Relaxed structures from a DFT study of Ga on Si's site next to P on Ge's site in SiGe (F-43m)

They can include metastable forms and reference structures, such as a clean host or a free molecule. Learned potentials proposed many of the starting structures, and made any amorphous part.

A periodic cell (GaGe127PSi127), relaxed in HSE06:
256
Lattice="-11.1025 11.1025 11.1025 11.1025 -11.1025 11.1025 11.1025 11.1025 -11.1025" pbc="T T T"
Si 9.713 9.715 -9.714
Ge 8.325 8.331 -8.323
Si 6.94 9.724 -6.931
Ge 8.326 5.551 -5.552
Ge 11.104 8.32 -5.559
Ge 5.553 8.329 -5.549
Ge 8.329 11.114 -5.538
Ge 5.555 13.881 -5.549
Si 4.164 4.166 -4.163
Si 9.715 4.164 -4.164
Si 15.257 4.16 -4.154
Si 6.94 6.939 -4.162
Si 12.498 6.937 -4.173
Si 4.166 9.718 -4.16
Si 9.717 9.705 -4.172
Si 4.169 15.265 -4.158
Si 6.94 12.51 -4.143
Ge 8.326 2.777 -2.776
Ge 13.87 2.774 -2.769
Ge 5.552 5.551 -2.774
Ge 11.106 5.552 -2.78
Ge 2.778 8.329 -2.774
Ge 8.327 8.327 -2.775
Ge 5.556 11.105 -2.771
Ge 11.102 11.087 -2.79
Ge 2.778 13.881 -2.772
Si 4.16 1.391 -1.389
Si 9.713 1.389 -1.388
Si 6.94 4.165 -1.386
Si 12.486 4.164 -1.385
Si 18.04 4.16 -1.389
Si 4.165 6.939 -1.387
Si 9.717 6.94 -1.39
Si 1.396 9.724 -1.387
Si 6.944 9.717 -1.383
Si 4.184 12.51 -1.386
Si 1.385 15.266 -1.388
Si 4.151 18.046 -1.392
Ge 8.326 0.002 0
Ge 19.429 0 -0.001
Ge 0.002 2.772 -0.002
Ge 5.55 2.777 -0.001
Ge 11.101 2.776 0.003
Ge 16.649 2.771 -0.001
Ge 2.775 5.551 -0.001
Ge 8.328 5.553 0.002
Ge 13.877 5.552 0
Ge 0.004 8.331 -0.001
Ge 5.551 8.327 0.001
Ge 11.102 8.329 -0.001
Ge 2.788 11.114 0.002
Ge 8.329 11.109 0.002
Ge -0.001 13.879 0.003
Ge 5.577 13.893 0.023
Ge 2.773 16.653 0
Si 9.715 -1.383 1.389
Si 15.275 -1.38 1.39
Si 1.391 1.384 1.388
Si 6.939 1.389 1.387
Si 12.49 1.387 1.389
Si 18.044 1.391 1.387
Si -1.386 4.161 1.386
Si 4.162 4.164 1.388
Si 9.716 4.165 1.39
Si 15.265 4.163 1.387
Si 1.384 6.935 1.387
Si 6.937 6.94 1.391
Si 12.49 6.94 1.387
Si -1.388 9.715 1.387
Si 4.155 9.705 1.39
Si 9.715 9.717 1.388
Si 1.388 12.49 1.389
Si 6.933 12.474 1.411
Si -1.39 15.264 1.39
Si 4.158 15.264 1.389
Si 1.385 18.041 1.387
Ge 13.893 -2.761 2.776
Ge 0.001 -0.002 2.775
Ge 5.555 -0.003 2.773
Ge 11.106 0.001 2.78
Ge 16.66 0.007 2.777
Ge -2.773 2.776 2.775
Ge 2.777 2.774 2.775
Ge 8.329 2.776 2.774
Ge 13.879 2.776 2.777
Ge -0.002 5.548 2.775
Ge 5.546 5.552 2.78
Ge 11.105 5.553 2.778
Ge 2.767 8.32 2.777
Ge 8.326 8.329 2.776
Ge -0.001 11.1 2.777
Ge 5.536 11.087 2.776
Ge -2.778 13.875 2.778
Ge 2.774 13.874 2.78
Ge 8.295 13.875 2.779
Ge -0.001 16.651 2.774
Si 6.94 -1.409 4.144
Si 9.737 -4.159 4.179
Si 15.266 -4.161 4.166
Si 1.39 -1.391 4.161
Si 12.494 -1.387 4.168
Si -1.387 1.387 4.164
Si 4.166 1.384 4.161
Si 9.715 1.387 4.163
Si 15.268 1.39 4.166
Si 1.387 4.162 4.164
Si 6.942 4.164 4.16
Si 12.493 4.163 4.166
Si -1.389 6.938 4.161
Si 4.154 6.937 4.172
Si 9.713 6.94 4.163
Si 15.263 6.94 4.16
Si 1.385 9.711 4.166
Si 6.936 9.713 4.166
Si -1.388 12.487 4.166
Si 4.162 12.486 4.168
Si 9.697 12.498 4.155
Si 6.933 15.243 4.179
Si 1.388 15.265 4.163
Si -1.389 18.038 4.16
Ge 5.556 -2.781 5.548
Ge 2.778 -0.003 5.548
Ge 8.329 -0.013 5.539
Ge 5.558 2.774 5.543
Ge -2.776 5.551 5.549
Ge 11.101 8.33 5.548
Ge 2.788 16.651 5.539
Ge 13.878 -5.553 5.551
Ge 11.102 -2.761 5.566
Ge 13.88 0.003 5.554
Ge 0.004 2.771 5.55
Ge 11.103 2.776 5.553
Ge 2.763 5.548 5.564
Ge 8.326 5.552 5.551
Ge 13.882 5.553 5.556
Ge -0.003 8.323 5.554
Ge 5.548 8.325 5.554
Ge -2.779 11.098 5.556
Ge 2.772 11.099 5.554
Ge 8.328 11.102 5.551
Ge -0.001 13.876 5.553
Ge 5.536 13.877 5.566
Si 6.944 -4.169 6.937
Si 12.493 -4.161 6.94
Si 4.166 -1.391 6.935
Si 9.717 -1.38 6.949
Si 1.392 1.383 6.938
Si 6.94 1.379 6.93
Si 12.493 1.39 6.942
Si -1.387 4.162 6.934
Si 4.173 4.16 6.931
Si 9.713 4.163 6.938
Si -4.168 6.943 6.927
Si 6.938 6.938 6.941
Si 12.486 6.94 6.936
Si -1.387 9.708 6.945
Si 4.159 9.711 6.942
Si 9.712 9.713 6.94
Si -4.165 12.494 6.936
Si 1.385 12.487 6.942
Si 6.936 12.487 6.94
Si 1.368 6.937 6.96
Ge 5.551 -5.553 8.326
Ge 11.102 -5.551 8.325
Ge 2.778 -2.778 8.324
Ge 8.327 -2.776 8.326
Ge 5.553 -0.003 8.324
Ge 11.104 0.007 8.334
Ge 2.79 2.775 8.312
Ge 8.325 2.771 8.322
Ge 5.55 5.55 8.327
Ge -5.551 5.568 8.328
Ge 11.1 5.552 8.326
Ge -2.793 8.326 8.328
Ge 2.772 8.321 8.332
Ge 8.326 8.325 8.328
Ge -5.557 11.109 8.321
Ge -0.003 11.099 8.331
Ge 5.548 11.1 8.329
Ge -2.753 2.791 8.353
Ge -0.016 5.528 8.353
Si 9.713 -9.715 9.713
Si 12.49 -6.939 9.713
Si 4.165 -4.165 9.714
Si 9.717 -4.162 9.714
Si 1.39 -1.389 9.712
Si 6.94 -1.39 9.714
Si -1.365 1.372 9.709
Si 4.164 1.385 9.712
Si 9.714 1.391 9.718
Si 1.403 4.14 9.709
Si -4.142 4.216 9.737
Si 6.938 4.16 9.713
Si -1.441 6.917 9.737
Si 4.161 6.934 9.72
Si 9.712 6.937 9.716
Si -4.168 9.726 9.71
Si 1.368 9.693 9.716
Si 6.938 9.713 9.716
Si 4.154 12.481 9.716
Ge 8.328 -5.553 11.101
Ge 5.552 -2.777 11.102
Ge 2.775 -0.001 11.104
Ge 8.326 0 11.103
Ge 0.003 2.772 11.071
Ge 5.549 2.775 11.102
Ge 2.769 5.549 11.105
Ge 8.325 5.549 11.104
P -2.811 5.586 11.067
Ge -5.551 8.326 11.085
Ge -0.016 8.301 11.126
Ge 5.55 8.326 11.103
Ge 11.1 8.327 11.102
Ge -8.323 11.098 11.1
Ge 2.763 11.089 11.105
Si -4.142 6.917 12.437
Si 6.94 -4.166 12.488
Si 4.164 -1.389 12.488
Si 1.379 1.395 12.473
Si 6.937 1.388 12.489
Ga -1.403 4.178 12.476
Si 4.16 4.163 12.491
Si 1.403 6.944 12.513
Si 6.938 6.94 12.493
Si -6.934 9.708 12.491
Ge 5.55 -5.551 13.876
Ge 2.772 -2.772 13.877
Ge 8.326 -2.776 13.876
Ge -0.005 0.012 13.874
Ge 5.547 0.003 13.877
Ge 2.763 2.78 13.874
Ge -5.526 5.528 13.862
Ge 0.003 5.583 13.881
Ge 5.549 5.552 13.878
Ge -8.325 8.323 13.875
Ge -2.753 8.301 13.862
Si -6.919 6.937 15.246
Si 6.939 -6.939 15.264
Si 1.382 -1.381 15.26
Si 6.937 -1.385 15.262
Si 4.156 1.393 15.26
Si 1.379 4.18 15.258
Si 6.937 4.164 15.266
Ge 5.545 -2.77 16.647
Ge 2.771 0.004 16.649
Ge -0.005 2.78 16.641
Ge -2.774 5.549 16.647
Ge 5.547 2.776 16.651
Si 4.158 -1.384 18.037
Si 1.382 1.393 18.034
Si -1.388 4.163 18.039
Ge 2.768 -2.77 19.424
Ge -0.002 0.003 19.425
Ge -2.777 2.775 19.427
Ge 2.772 2.776 19.425
Si 1.384 -1.385 20.816

A periodic cell (GaGe127PSi127), relaxed in DD-r2SCAN (7.7% exact exchange):
256
Lattice="-11.077 11.077 11.077 11.077 -11.077 11.077 11.077 11.077 -11.077" pbc="T T T"
Si 9.691 9.693 -9.692
Ge 8.306 8.312 -8.303
Si 6.923 9.701 -6.915
Ge 8.306 5.539 -5.539
Ge 5.54 8.31 -5.536
Ge 11.078 8.302 -5.546
Ge 8.31 11.088 -5.526
Ge 5.542 13.849 -5.536
Si 4.154 4.157 -4.153
Si 9.692 4.155 -4.154
Si 6.923 6.924 -4.152
Si 12.469 6.922 -4.163
Si 4.156 9.696 -4.151
Si 9.694 9.684 -4.161
Si 15.223 4.151 -4.145
Si 6.924 12.481 -4.134
Si 4.159 15.23 -4.148
Ge 8.306 2.771 -2.77
Ge 13.838 2.768 -2.763
Ge 5.539 5.539 -2.768
Ge 11.081 5.539 -2.773
Ge 2.771 8.31 -2.767
Ge 8.308 8.308 -2.769
Ge 5.543 11.08 -2.764
Ge 11.076 11.063 -2.783
Ge 2.771 13.849 -2.765
Si 4.151 1.388 -1.386
Si 9.691 1.387 -1.384
Si 6.924 4.156 -1.383
Si 12.458 4.155 -1.382
Si 17.998 4.151 -1.386
Si 4.155 6.924 -1.384
Si 9.695 6.924 -1.386
Si 1.392 9.701 -1.383
Si 6.927 9.695 -1.379
Si 4.173 12.48 -1.383
Si 1.382 15.232 -1.384
Si 4.142 18.005 -1.389
Ge 8.307 0.002 0
Ge 19.384 0 -0.001
Ge 0.002 2.767 -0.001
Ge 5.537 2.771 0
Ge 11.075 2.77 0.003
Ge 16.611 2.765 -0.001
Ge 2.768 5.538 -0.001
Ge 8.309 5.54 0.002
Ge 13.845 5.539 0
Ge 0.004 8.312 -0.001
Ge 5.538 8.308 0.001
Ge 11.077 8.31 0
Ge 2.781 11.088 0.003
Ge 8.309 11.083 0.002
Ge -0.001 13.847 0.003
Ge 5.563 13.861 0.023
Ge 2.766 16.616 0
Si 9.693 -1.38 1.386
Si 15.239 -1.377 1.388
Si 1.387 1.382 1.385
Si 6.923 1.387 1.384
Si 12.461 1.384 1.386
Si 18.002 1.388 1.384
Si -1.383 4.152 1.383
Si 4.153 4.155 1.385
Si 9.694 4.156 1.387
Si 15.23 4.153 1.384
Si 1.381 6.92 1.384
Si 6.921 6.924 1.388
Si 12.461 6.925 1.384
Si -1.385 9.693 1.384
Si 4.146 9.684 1.387
Si 9.692 9.695 1.385
Si 6.919 12.448 1.407
Si 1.384 12.462 1.386
Si -1.387 15.229 1.387
Si 4.149 15.23 1.386
Si 1.382 18 1.384
Ge 13.859 -2.756 2.77
Ge 0.001 -0.002 2.769
Ge 5.541 -0.003 2.767
Ge 11.08 0.001 2.773
Ge 16.621 0.007 2.771
Ge -2.767 2.77 2.769
Ge 2.77 2.768 2.769
Ge 8.31 2.77 2.768
Ge 13.847 2.769 2.771
Ge -0.002 5.536 2.769
Ge 5.533 5.539 2.774
Ge 11.079 5.54 2.772
Ge 2.761 8.302 2.771
Ge 8.306 8.31 2.77
Ge -0.001 11.075 2.771
Ge 5.524 11.063 2.77
Ge -2.772 13.844 2.772
Ge 2.768 13.842 2.773
Ge 8.278 13.845 2.771
Ge -0.001 16.613 2.768
Si 6.924 -1.404 4.135
Si 9.675 12.47 4.145
Si 15.231 -4.151 4.157
Si 9.714 -4.15 4.168
Si 1.387 -1.387 4.152
Si 12.465 -1.384 4.158
Si -1.384 1.385 4.155
Si 4.156 1.382 4.152
Si 9.693 1.384 4.154
Si 15.233 1.387 4.157
Si -4.154 4.155 4.152
Si 1.384 4.153 4.155
Si 6.925 4.155 4.151
Si 12.464 4.154 4.157
Si -1.386 6.923 4.152
Si 4.144 6.922 4.162
Si 9.691 6.925 4.154
Si 1.382 9.69 4.157
Si 6.92 9.692 4.157
Si -1.385 12.459 4.157
Si 4.152 12.458 4.158
Si 1.384 15.23 4.154
Si 6.919 15.208 4.168
Si -1.386 17.997 4.151
Ge 13.845 -5.54 5.538
Ge 5.543 -2.774 5.536
Ge 2.771 -0.002 5.536
Ge 8.31 -0.012 5.528
Ge 13.848 0.003 5.541
Ge 0.003 2.765 5.538
Ge 5.544 2.768 5.531
Ge 11.078 2.769 5.54
Ge -2.77 5.539 5.536
Ge 8.307 5.539 5.538
Ge 13.85 5.541 5.543
Ge -0.003 8.304 5.541
Ge 5.535 8.306 5.541
Ge 11.075 8.312 5.536
Ge -2.772 11.073 5.543
Ge 2.766 11.075 5.541
Ge 8.309 11.077 5.538
Ge -0.001 13.845 5.54
Ge 2.781 16.613 5.527
Ge 11.076 -2.756 5.553
Ge 2.757 5.536 5.551
Ge 5.524 13.846 5.552
Si 6.927 -4.159 6.921
Si 12.464 -4.151 6.924
Si 4.156 -1.388 6.92
Si 9.694 -1.377 6.932
Si 1.388 1.381 6.922
Si 6.923 1.376 6.914
Si 12.464 1.387 6.926
Si -1.384 4.153 6.919
Si 4.162 4.151 6.916
Si 9.691 4.153 6.923
Si -4.159 6.928 6.912
Si 1.365 6.922 6.943
Si 6.922 6.922 6.925
Si 12.457 6.925 6.921
Si -1.384 9.687 6.929
Si 4.149 9.689 6.926
Si 9.689 9.692 6.924
Si -4.156 12.465 6.921
Si 1.382 12.459 6.926
Si 6.92 12.459 6.924
Ge 8.306 -8.308 8.306
Ge 5.538 -5.539 8.308
Ge 11.077 -5.538 8.306
Ge 2.771 -2.771 8.306
Ge 8.308 -2.77 8.308
Ge 5.54 -0.002 8.306
Ge 11.078 0.007 8.314
Ge -2.748 2.784 8.333
Ge 2.782 2.769 8.294
Ge 8.306 2.765 8.304
Ge -0.016 5.516 8.333
Ge 5.537 5.538 8.308
Ge 11.075 5.539 8.307
Ge -5.538 5.555 8.309
Ge -2.786 8.307 8.309
Ge 2.766 8.303 8.313
Ge 8.307 8.307 8.309
Ge -5.545 11.084 8.303
Ge -0.003 11.074 8.312
Ge 5.536 11.075 8.31
Si 9.691 -9.692 9.691
Si 12.461 -6.922 9.691
Si 4.155 -4.155 9.692
Si 9.695 -4.152 9.692
Si 1.387 -1.385 9.69
Si 6.923 -1.386 9.692
Si -1.363 1.371 9.689
Si 4.154 1.382 9.69
Si 9.691 1.388 9.696
Si 1.398 4.132 9.689
Si -4.134 4.203 9.713
Si 6.921 4.151 9.691
Si -1.435 6.903 9.713
Si 4.151 6.918 9.698
Si 9.69 6.922 9.694
Si -4.159 9.704 9.688
Si 1.365 9.673 9.694
Si 6.922 9.691 9.693
Si 4.144 12.453 9.694
Ge 0 2.768 11.048
P -2.802 5.57 11.046
Ge 8.309 -5.54 11.075
Ge 5.539 -2.77 11.077
Ge 2.768 0 11.079
Ge 8.306 0 11.077
Ge 5.536 2.769 11.077
Ge 2.762 5.536 11.08
Ge 8.305 5.537 11.079
Ge -5.538 8.307 11.061
Ge -0.016 8.283 11.1
Ge 5.537 8.307 11.078
Ge 11.075 8.308 11.077
Ge -8.304 11.073 11.075
Ge 2.757 11.065 11.08
Si 1.375 1.393 12.445
Ga -1.397 4.166 12.45
Si -4.134 6.903 12.412
Si 6.924 -4.155 12.46
Si 4.154 -1.385 12.459
Si 6.921 1.385 12.461
Si 4.15 4.153 12.462
Si 1.398 6.927 12.484
Si 6.921 6.925 12.465
Si -6.918 9.687 12.463
Ge 5.537 -5.538 13.845
Ge 2.766 -2.765 13.845
Ge 8.306 -2.769 13.845
Ge -0.005 0.012 13.842
Ge 5.534 0.003 13.845
Ge 2.756 2.774 13.842
Ge -5.514 5.516 13.832
Ge 5.536 5.539 13.847
Ge 0.001 5.568 13.848
Ge -8.306 8.304 13.844
Ge -2.748 8.283 13.832
Si 4.151 -4.152 15.227
Si 1.378 -1.377 15.225
Si 6.921 -1.382 15.227
Si 4.146 1.39 15.225
Si 1.375 4.171 15.222
Si 6.921 4.155 15.231
Si -6.904 6.922 15.212
Ge 5.532 -2.764 16.609
Ge 2.764 0.004 16.611
Ge -0.005 2.774 16.603
Ge 5.534 2.771 16.613
Ge -2.768 5.536 16.609
Si 4.149 -1.38 17.996
Si 1.378 1.39 17.993
Si -1.385 4.153 17.997
Ge 2.762 -2.764 19.38
Ge -0.002 0.003 19.381
Ge 2.766 2.771 19.381
Si 1.38 -1.382 20.768

A periodic cell (GaGe127PSi127), relaxed in r2SCAN:
256
Lattice="-11.0935 11.0935 11.0935 11.0935 -11.0935 11.0935 11.0935 11.0935 -11.0935" pbc="T T T"
Si 9.705 9.707 -9.706
Ge 8.318 8.324 -8.315
Si 6.933 9.716 -6.925
Ge 11.094 8.314 -5.554
Ge 8.318 5.547 -5.547
Ge 5.547 8.322 -5.544
Ge 8.321 11.105 -5.534
Ge 5.549 13.87 -5.544
Si 4.159 4.163 -4.159
Si 9.706 4.161 -4.16
Si 15.245 4.157 -4.151
Si 6.933 6.934 -4.158
Si 12.487 6.933 -4.169
Si 4.162 9.711 -4.157
Si 9.708 9.698 -4.167
Si 4.165 15.252 -4.154
Si 6.933 12.499 -4.14
Ge 8.318 2.775 -2.773
Ge 13.858 2.772 -2.767
Ge 5.546 5.547 -2.772
Ge 11.096 5.548 -2.777
Ge 2.774 8.322 -2.771
Ge 8.32 8.321 -2.773
Ge 5.55 11.096 -2.768
Ge 11.092 11.08 -2.787
Ge 2.775 13.87 -2.769
Si 4.156 1.39 -1.388
Si 9.705 1.389 -1.386
Si 6.934 4.162 -1.385
Si 12.476 4.161 -1.383
Si 18.024 4.157 -1.387
Si 4.16 6.934 -1.385
Si 9.708 6.935 -1.388
Si 1.394 9.716 -1.385
Si 6.937 9.709 -1.381
Si 4.179 12.499 -1.385
Si 4.148 18.031 -1.391
Ge 8.319 0.002 0
Ge 19.412 0 0
Ge 0.001 2.771 -0.001
Ge 5.545 2.775 0
Ge 11.091 2.774 0.003
Ge 16.635 2.769 0
Ge 2.772 5.547 -0.001
Ge 8.321 5.548 0.002
Ge 13.865 5.548 0
Ge 0.003 8.325 -0.001
Ge 5.546 8.321 0.001
Ge 11.092 8.322 0
Ge 2.785 11.105 0.003
Ge 8.321 11.1 0.003
Ge -0.002 13.868 0.003
Ge 5.571 13.882 0.023
Ge 2.77 16.64 0
Si 9.707 -1.382 1.388
Si 15.261 -1.379 1.39
Si 1.388 1.384 1.387
Si 6.932 1.389 1.386
Si 12.479 1.386 1.388
Si 18.029 1.39 1.386
Si -1.386 4.158 1.385
Si 4.158 4.161 1.387
Si 9.707 4.162 1.389
Si 15.252 4.16 1.386
Si 1.382 6.93 1.386
Si 6.931 6.935 1.39
Si 12.479 6.935 1.386
Si -1.388 9.707 1.386
Si 4.151 9.698 1.39
Si 9.706 9.71 1.388
Si 1.386 12.48 1.388
Si 6.928 12.466 1.41
Si -1.39 15.252 1.389
Si 4.154 15.252 1.388
Si 1.384 18.027 1.386
Ge 13.879 -2.76 2.774
Ge 0 -0.002 2.774
Ge 5.549 -0.003 2.771
Ge 11.096 0.001 2.778
Ge 16.645 0.007 2.775
Ge -2.772 2.775 2.773
Ge 2.774 2.772 2.774
Ge 8.321 2.774 2.773
Ge 13.867 2.774 2.775
Ge -0.002 5.544 2.773
Ge 5.541 5.548 2.778
Ge 11.095 5.548 2.776
Ge 2.765 8.314 2.775
Ge 8.318 8.322 2.774
Ge -0.002 11.092 2.775
Ge 5.532 11.08 2.774
Ge -2.776 13.864 2.776
Ge 2.771 13.863 2.778
Ge 8.29 13.866 2.775
Ge -0.002 16.638 2.773
Ge 2.775 19.41 2.771
Si 6.933 -1.407 4.142
Si 9.728 -4.156 4.174
Si 15.253 -4.158 4.163
Si 1.388 -1.389 4.158
Si 12.483 -1.386 4.165
Si -1.387 1.387 4.161
Si 4.161 1.384 4.158
Si 9.707 1.386 4.16
Si 15.255 1.389 4.163
Si 1.385 4.159 4.161
Si 6.935 4.161 4.157
Si 12.482 4.16 4.164
Si -1.389 6.933 4.159
Si 4.15 6.933 4.169
Si 9.705 6.935 4.16
Si 15.25 6.935 4.157
Si 1.383 9.704 4.163
Si 6.93 9.706 4.163
Si -1.388 12.477 4.163
Si 4.158 12.476 4.165
Si 9.689 12.489 4.152
Si 6.928 15.231 4.175
Si 1.386 15.253 4.16
Si -1.389 18.024 4.157
Ge 13.865 -5.548 5.547
Ge 5.55 -2.778 5.545
Ge 2.775 -0.002 5.544
Ge 8.321 -0.013 5.536
Ge 13.868 0.003 5.55
Ge 0.003 2.769 5.546
Ge 5.552 2.772 5.54
Ge 11.094 2.774 5.549
Ge -2.775 5.547 5.545
Ge 8.319 5.548 5.547
Ge -0.004 8.317 5.55
Ge 5.543 8.318 5.55
Ge 11.091 8.324 5.544
Ge 2.769 11.091 5.55
Ge 8.321 11.094 5.547
Ge -0.002 13.866 5.549
Ge 2.785 16.638 5.536
Ge 11.092 -2.76 5.561
Ge 2.761 5.544 5.56
Ge 13.87 5.549 5.552
Ge -2.777 11.089 5.551
Ge 5.532 13.867 5.561
Si 6.937 -4.165 6.931
Si 12.481 -4.158 6.934
Si 4.162 -1.39 6.93
Si 9.708 -1.379 6.943
Si 1.39 1.383 6.933
Si 6.933 1.378 6.925
Si 12.482 1.389 6.936
Si -1.387 4.159 6.929
Si 4.168 4.157 6.926
Si 9.705 4.16 6.933
Si -4.166 6.938 6.923
Si 6.931 6.933 6.935
Si 12.475 6.935 6.931
Si -1.387 9.701 6.94
Si 4.155 9.704 6.937
Si 9.703 9.706 6.934
Si -4.163 12.484 6.931
Si 1.383 12.477 6.936
Si 6.93 12.478 6.935
Si 1.367 6.932 6.954
Ge 8.318 -8.32 8.318
Ge 5.546 -5.548 8.32
Ge 11.092 -5.546 8.318
Ge 2.774 -2.775 8.318
Ge 8.32 -2.774 8.32
Ge 5.547 -0.002 8.318
Ge 11.094 0.007 8.327
Ge -2.752 2.788 8.346
Ge 2.786 2.773 8.307
Ge 8.318 2.769 8.316
Ge -0.016 5.524 8.346
Ge 5.545 5.546 8.321
Ge 11.091 5.547 8.32
Ge -5.547 5.563 8.322
Ge -2.791 8.319 8.322
Ge 2.77 8.315 8.325
Ge 8.319 8.319 8.322
Ge 13.859 8.326 8.315
Ge -5.553 11.1 8.315
Ge -0.004 11.091 8.324
Ge 5.543 11.091 8.322
Si 9.705 -9.707 9.706
Si 12.479 -6.933 9.706
Si 4.16 -4.161 9.706
Si 9.708 -4.158 9.706
Si 1.388 -1.387 9.705
Si 6.933 -1.388 9.706
Si -1.365 1.373 9.704
Si 4.159 1.384 9.705
Si 9.705 1.39 9.71
Si 1.399 4.137 9.703
Si -4.14 4.21 9.728
Si 6.931 4.157 9.706
Si 12.477 4.161 9.707
Si -1.437 6.912 9.728
Si 4.156 6.928 9.712
Si 9.704 6.932 9.709
Si -4.166 9.718 9.703
Si 1.367 9.687 9.708
Si 6.931 9.705 9.708
Si 4.15 12.472 9.708
Ge 8.321 -5.548 11.092
Ge 5.546 -2.774 11.094
Ge 2.772 0 11.096
Ge 8.318 0 11.094
Ge 0 2.773 11.065
Ge 5.543 2.773 11.093
Ge 2.766 5.544 11.096
Ge 8.317 5.545 11.096
P -2.805 5.577 11.063
Ge -5.547 8.319 11.078
Ge -0.016 8.295 11.116
Ge 5.545 8.32 11.095
Ge 11.091 8.321 11.093
Ge -8.317 11.089 11.091
Ge 2.761 11.081 11.096
Si -4.14 6.912 12.431
Si 6.934 -4.162 12.479
Si 4.159 -1.387 12.478
Si 1.377 1.396 12.464
Si 6.93 1.387 12.48
Ga -1.4 4.172 12.469
Si 4.156 4.16 12.481
Si 1.399 6.937 12.503
Si 6.931 6.935 12.484
Si -6.929 9.701 12.482
Ge 5.545 -5.546 13.866
Ge 2.769 -2.769 13.866
Ge 8.318 -2.773 13.866
Ge -0.006 0.012 13.863
Ge 5.541 0.003 13.866
Ge 2.76 2.778 13.863
Ge -5.523 5.524 13.852
Ge 5.543 5.547 13.867
Ge 0 5.576 13.868
Ge -2.752 8.295 13.852
Si 1.38 -1.379 15.248
Si 4.151 1.392 15.248
Si 1.376 4.177 15.245
Si -6.915 6.932 15.235
Si 6.932 -6.933 15.252
Si 6.931 -1.384 15.25
Si 6.93 4.161 15.254
Ge 5.54 -2.768 16.634
Ge 2.768 0.004 16.636
Ge -0.006 2.778 16.628
Ge 5.541 2.775 16.638
Ge -2.772 5.544 16.634
Si 4.154 -1.382 18.023
Si 1.38 1.392 18.02
Si -1.387 4.16 18.024
Ge -0.002 0.003 19.41
Ge 2.769 2.775 19.41
Si 1.382 -1.384 20.799
